Relaxed structures from a DFT study of cyclo[CH2CH2CH2CH2CH] adsorbed on Al-terminated Al3Ti(110)

They can include metastable forms and reference structures, such as a clean host or a free molecule. Learned potentials proposed many of the starting structures, and made any amorphous part.

A slab (Al66C5H9Ti18), relaxed in rev-vdW-DF2 with the first 48 atoms held:
98
Lattice="10.842 0 0 -2.7105 12.9145 0 0 0 25" pbc="T T F"
Al 1.355 2.152 6
Al 4.066 2.152 6
Al 6.776 2.152 6
Al 9.487 2.152 6
Al -1.355 6.457 6
Al 1.355 6.457 6
Al 4.066 6.457 6
Al 6.776 6.457 6
Al -1.355 10.762 6
Al 1.355 10.762 6
Al 4.066 10.762 6
Al 6.776 10.762 6
Al 0 0 7.355
Ti 2.711 0 7.355
Al 5.421 0 7.355
Ti 8.132 0 7.355
Ti 0 4.305 7.355
Al 2.71 4.305 7.355
Ti 5.421 4.305 7.355
Al 8.132 4.305 7.355
Al 0 8.61 7.355
Ti 2.711 8.61 7.355
Al 5.421 8.61 7.355
Ti 8.131 8.61 7.355
Al 1.355 2.152 8.71
Al 4.066 2.152 8.71
Al 6.776 2.152 8.71
Al 9.487 2.152 8.71
Al -1.355 6.457 8.71
Al 1.355 6.457 8.71
Al 4.066 6.457 8.71
Al 6.776 6.457 8.71
Al -1.355 10.762 8.71
Al 1.355 10.762 8.71
Al 4.066 10.762 8.71
Al 6.776 10.762 8.71
Ti 0 0 10.066
Al 2.711 0 10.066
Ti 5.421 0 10.066
Al 8.132 0 10.066
Al 0 4.305 10.066
Ti 2.71 4.305 10.066
Al 5.421 4.305 10.066
Ti 8.132 4.305 10.066
Ti 0 8.61 10.066
Al 2.711 8.61 10.066
Ti 5.421 8.61 10.066
Al 8.131 8.61 10.066
Al 1.358 2.151 11.366
Al 4.064 2.153 11.404
Al 6.771 2.152 11.366
Al -1.351 6.456 11.409
Al 1.358 6.458 11.41
Al 4.074 6.462 11.41
Al 6.781 6.454 11.408
Al -1.36 10.765 11.406
Al 1.347 10.759 11.41
Al 4.062 10.761 11.41
Al 6.771 10.764 11.409
Al 9.487 2.149 11.489
Ti 2.704 0.002 12.772
Ti 0.019 4.306 12.764
Ti 5.425 4.304 12.769
Ti 2.709 8.609 12.786
Ti 8.13 8.611 12.788
Ti 5.397 12.908 12.758
Al 10.822 0.04 12.964
Al 2.723 4.327 12.951
Al 8.152 4.257 12.993
Al -0.001 8.605 12.968
Al 5.42 8.612 12.969
Al 2.696 12.896 12.959
Al 6.751 2.133 13.997
Al 1.381 2.178 13.992
Al 4.065 2.155 14.048
Al -1.348 6.439 14.062
Al 1.355 6.452 14.065
Al 4.072 6.456 14.068
Al 6.78 6.452 14.058
Al -1.362 10.764 14.059
Al 1.348 10.761 14.068
Al 4.062 10.767 14.064
Al 6.765 10.783 14.063
Al 9.48 2.121 14.353
H 7.964 4.34 16.33
C 9.678 1.981 16.384
H -0.233 1.398 16.522
H 6.687 2.419 16.532
H -0.486 4.099 16.545
H 8.071 0.448 16.562
C 8.497 1.309 17.105
C 9.752 3.348 17.083
C 8.277 3.77 17.223
C 7.473 2.445 17.314
H 8.833 0.93 18.089
H -0.639 3.23 18.087
H 8.11 4.425 18.091
H 6.936 2.34 18.269

A slab (Al66C5H9Ti18), relaxed in rev-vdW-DF2 with the first 48 atoms held:
98
Lattice="10.842 0 0 -2.7105 12.9145 0 0 0 25" pbc="T T F"
Al 1.355 2.152 6
Al 4.066 2.152 6
Al 6.776 2.152 6
Al 9.487 2.152 6
Al -1.355 6.457 6
Al 1.355 6.457 6
Al 4.066 6.457 6
Al 6.776 6.457 6
Al -1.355 10.762 6
Al 1.355 10.762 6
Al 4.066 10.762 6
Al 6.776 10.762 6
Al 0 0 7.355
Ti 2.711 0 7.355
Al 5.421 0 7.355
Ti 8.132 0 7.355
Ti 0 4.305 7.355
Al 2.71 4.305 7.355
Ti 5.421 4.305 7.355
Al 8.132 4.305 7.355
Al 0 8.61 7.355
Ti 2.711 8.61 7.355
Al 5.421 8.61 7.355
Ti 8.131 8.61 7.355
Al 1.355 2.152 8.71
Al 4.066 2.152 8.71
Al 6.776 2.152 8.71
Al 9.487 2.152 8.71
Al -1.355 6.457 8.71
Al 1.355 6.457 8.71
Al 4.066 6.457 8.71
Al 6.776 6.457 8.71
Al -1.355 10.762 8.71
Al 1.355 10.762 8.71
Al 4.066 10.762 8.71
Al 6.776 10.762 8.71
Ti 0 0 10.066
Al 2.711 0 10.066
Ti 5.421 0 10.066
Al 8.132 0 10.066
Al 0 4.305 10.066
Ti 2.71 4.305 10.066
Al 5.421 4.305 10.066
Ti 8.132 4.305 10.066
Ti 0 8.61 10.066
Al 2.711 8.61 10.066
Ti 5.421 8.61 10.066
Al 8.131 8.61 10.066
Al 6.771 2.148 11.406
Al 1.351 2.155 11.408
Al 4.061 2.151 11.409
Al 9.479 2.155 11.41
Al -1.351 6.461 11.407
Al 1.36 6.458 11.409
Al 4.069 6.456 11.409
Al 6.784 6.453 11.41
Al -1.36 10.763 11.367
Al 4.068 10.763 11.366
Al 6.774 10.761 11.404
Al 1.356 10.765 11.49
Ti 2.687 0.007 12.758
Ti -0.002 4.311 12.786
Ti 5.421 4.296 12.788
Ti 2.73 8.607 12.763
Ti 8.136 8.611 12.77
Ti 5.414 12.912 12.773
Al 10.827 0.018 12.959
Al 2.709 4.304 12.969
Al 8.131 4.307 12.966
Al 5.434 8.587 12.951
Al 0.02 8.657 12.994
Al 2.69 12.874 12.964
Al 4.091 10.736 13.992
Al -1.38 10.781 13.998
Al 6.777 10.759 14.049
Al 4.053 2.129 14.064
Al 6.771 2.147 14.056
Al 1.351 2.15 14.062
Al 9.48 2.155 14.068
Al -1.352 6.465 14.056
Al 1.364 6.477 14.062
Al 4.067 6.459 14.064
Al 6.781 6.457 14.069
Al 1.35 10.792 14.351
H -0.193 8.6 16.335
C 1.554 10.933 16.382
H 2.202 8.807 16.548
H -1.444 10.539 16.539
H 2.494 11.503 16.517
H -0.031 12.488 16.556
C 1.609 9.567 17.084
C 0.383 11.625 17.102
C 0.129 9.166 17.227
C -0.655 10.503 17.318
H -0.046 8.515 18.096
H 2.063 9.682 18.087
H 0.727 12.003 18.083
H -1.187 10.618 18.274

A slab (Al66C5H9Ti18), relaxed in rev-vdW-DF2 with the first 48 atoms held:
98
Lattice="10.842 0 0 -2.7105 12.9145 0 0 0 25" pbc="T T F"
Al 1.355 2.152 6
Al 4.066 2.152 6
Al 6.776 2.152 6
Al 9.487 2.152 6
Al -1.355 6.457 6
Al 1.355 6.457 6
Al 4.066 6.457 6
Al 6.776 6.457 6
Al -1.355 10.762 6
Al 1.355 10.762 6
Al 4.066 10.762 6
Al 6.776 10.762 6
Al 0 0 7.355
Ti 2.711 0 7.355
Al 5.421 0 7.355
Ti 8.132 0 7.355
Ti 0 4.305 7.355
Al 2.71 4.305 7.355
Ti 5.421 4.305 7.355
Al 8.132 4.305 7.355
Al 0 8.61 7.355
Ti 2.711 8.61 7.355
Al 5.421 8.61 7.355
Ti 8.131 8.61 7.355
Al 1.355 2.152 8.71
Al 4.066 2.152 8.71
Al 6.776 2.152 8.71
Al 9.487 2.152 8.71
Al -1.355 6.457 8.71
Al 1.355 6.457 8.71
Al 4.066 6.457 8.71
Al 6.776 6.457 8.71
Al -1.355 10.762 8.71
Al 1.355 10.762 8.71
Al 4.066 10.762 8.71
Al 6.776 10.762 8.71
Ti 0 0 10.066
Al 2.711 0 10.066
Ti 5.421 0 10.066
Al 8.132 0 10.066
Al 0 4.305 10.066
Ti 2.71 4.305 10.066
Al 5.421 4.305 10.066
Ti 8.132 4.305 10.066
Ti 0 8.61 10.066
Al 2.711 8.61 10.066
Ti 5.421 8.61 10.066
Al 8.131 8.61 10.066
Al 1.358 2.151 11.365
Al 4.064 2.153 11.404
Al 6.771 2.152 11.366
Al -1.351 6.456 11.409
Al 1.358 6.458 11.41
Al 4.074 6.462 11.41
Al 6.781 6.455 11.407
Al -1.36 10.765 11.407
Al 1.347 10.759 11.41
Al 4.062 10.761 11.41
Al 6.772 10.764 11.409
Al 9.487 2.15 11.489
Ti 2.704 0.002 12.773
Ti 0.019 4.307 12.764
Ti 5.425 4.304 12.769
Ti 2.709 8.61 12.787
Ti 8.13 8.611 12.788
Ti 5.397 12.908 12.759
Al 10.822 0.042 12.966
Al 2.723 4.328 12.951
Al 8.151 4.259 12.991
Al -0.001 8.606 12.968
Al 5.42 8.613 12.969
Al 2.696 12.897 12.959
Al 6.752 2.134 13.996
Al 1.381 2.179 13.991
Al 4.066 2.156 14.049
Al -1.348 6.44 14.062
Al 1.355 6.452 14.065
Al 4.072 6.456 14.068
Al 6.78 6.453 14.058
Al -1.362 10.765 14.059
Al 1.348 10.762 14.068
Al 4.062 10.768 14.064
Al 6.765 10.784 14.063
Al 9.48 2.127 14.353
H 7.845 4.281 16.324
C 9.677 2.006 16.386
H -0.207 1.472 16.532
H 6.667 2.295 16.523
H -0.596 4.157 16.54
H 8.145 0.398 16.559
C 8.527 1.278 17.104
C 9.679 3.379 17.08
C 8.185 3.726 17.217
C 7.448 2.363 17.308
H 8.878 0.918 18.089
H 10.135 3.287 18.085
H 7.984 4.372 18.085
H 6.913 2.233 18.26

A slab (Al66C5H9Ti18), relaxed in rev-vdW-DF2 with the first 48 atoms held:
98
Lattice="10.842 0 0 -2.7105 12.9145 0 0 0 25" pbc="T T F"
Al 1.355 2.152 6
Al 4.066 2.152 6
Al 6.776 2.152 6
Al 9.487 2.152 6
Al -1.355 6.457 6
Al 1.355 6.457 6
Al 4.066 6.457 6
Al 6.776 6.457 6
Al -1.355 10.762 6
Al 1.355 10.762 6
Al 4.066 10.762 6
Al 6.776 10.762 6
Al 0 0 7.355
Ti 2.711 0 7.355
Al 5.421 0 7.355
Ti 8.132 0 7.355
Ti 0 4.305 7.355
Al 2.71 4.305 7.355
Ti 5.421 4.305 7.355
Al 8.132 4.305 7.355
Al 0 8.61 7.355
Ti 2.711 8.61 7.355
Al 5.421 8.61 7.355
Ti 8.131 8.61 7.355
Al 1.355 2.152 8.71
Al 4.066 2.152 8.71
Al 6.776 2.152 8.71
Al 9.487 2.152 8.71
Al -1.355 6.457 8.71
Al 1.355 6.457 8.71
Al 4.066 6.457 8.71
Al 6.776 6.457 8.71
Al -1.355 10.762 8.71
Al 1.355 10.762 8.71
Al 4.066 10.762 8.71
Al 6.776 10.762 8.71
Ti 0 0 10.066
Al 2.711 0 10.066
Ti 5.421 0 10.066
Al 8.132 0 10.066
Al 0 4.305 10.066
Ti 2.71 4.305 10.066
Al 5.421 4.305 10.066
Ti 8.132 4.305 10.066
Ti 0 8.61 10.066
Al 2.711 8.61 10.066
Ti 5.421 8.61 10.066
Al 8.131 8.61 10.066
Al 1.351 2.149 11.406
Al 4.059 2.155 11.411
Al 6.773 2.154 11.408
Al 9.483 2.15 11.406
Al -1.352 6.456 11.409
Al 1.363 6.454 11.409
Al 4.071 6.462 11.406
Al 6.781 6.458 11.409
Al -1.351 10.762 11.369
Al 1.356 10.763 11.405
Al 4.063 10.762 11.366
Al 6.777 10.76 11.489
Ti 2.706 0 12.772
Ti 8.11 0.002 12.767
Ti 0.001 4.299 12.786
Ti 5.42 4.313 12.786
Ti 2.714 8.61 12.77
Ti 8.154 8.606 12.76
Al 5.408 0.021 12.958
Al 2.711 4.305 12.965
Al 8.131 4.31 12.968
Al 0.013 8.59 12.954
Al 5.44 8.654 12.975
Al 8.11 12.872 12.984
Al -1.329 10.741 13.996
Al 4.034 10.78 13.992
Al 1.351 2.15 14.056
Al 9.477 2.14 14.057
Al 4.061 2.155 14.07
Al 6.773 2.156 14.061
Al -1.353 6.462 14.064
Al 1.36 6.456 14.068
Al 4.069 6.463 14.056
Al 6.786 6.48 14.063
Al 1.353 10.763 14.052
Al 6.772 10.765 14.35
H 4.86 12.742 16.322
C 6.819 10.581 16.385
H 9.704 0.681 16.507
H 7.193 9.551 16.53
H -2.199 11.869 16.546
H 4.604 10.35 16.563
C 5.471 10.8 17.089
C 7.717 11.614 17.093
C 5.353 12.328 17.22
C 6.811 12.849 17.301
H 5.489 10.332 18.093
H 8.035 11.215 18.075
H 4.745 12.627 18.086
H 9.736 0.436 18.256
